Relaxed crystal structures

Cs2AgBi (Cmcm), relaxed in PBE:
{"group": "Cmcm", "cell": {"a": 11.932, "b": 8.641, "c": 7.15}, "sites": [["Cs", "8g", 0.1682, 0.3371, 0.25], ["Ag", "4a", 0, 0, 0], ["Bi", "4c", 0, 0.7493, 0.25]]}

Cs2NaBi (Cmcm), relaxed in PBE:
{"group": "Cmcm", "cell": {"a": 11.969, "b": 9.844, "c": 7.063}, "sites": [["Cs", "8g", 0.1696, 0.3652, 0.25], ["Na", "4a", 0, 0, 0], ["Bi", "4c", 0, 0.7376, 0.25]]}

Cs3Bi (Cmcm), relaxed in PBE:
{"group": "Cmcm", "cell": {"a": 11.96, "b": 11.172, "c": 7.76}, "sites": [["Cs", "8g", 0.166, 0.3727, 0.25], ["Cs", "4a", 0, 0, 0], ["Bi", "4c", 0, 0.7023, 0.25]]}

Cs2NaSb (Cmcm), relaxed in PBE:
{"group": "Cmcm", "cell": {"a": 11.796, "b": 9.687, "c": 6.932}, "sites": [["Cs", "8g", 0.1689, 0.3663, 0.25], ["Na", "4a", 0, 0, 0], ["Sb", "4c", 0, 0.74, 0.25]]}

Cs2KSb (Cmcm), relaxed in PBE:
{"group": "Cmcm", "cell": {"a": 11.898, "b": 10.469, "c": 7.234}, "sites": [["Cs", "8g", 0.1665, 0.3715, 0.25], ["K", "4a", 0, 0, 0], ["Sb", "4c", 0, 0.7185, 0.25]]}

CsI3 (Cmcm), relaxed in PBE:
{"group": "Cmcm", "cell": {"a": 9.523, "b": 9.794, "c": 10.987}, "sites": [["I", "8g", 0.1882, 0.2282, 0.25], ["Cs", "4a", 0, 0, 0], ["I", "4c", 0, 0.7108, 0.25]]}
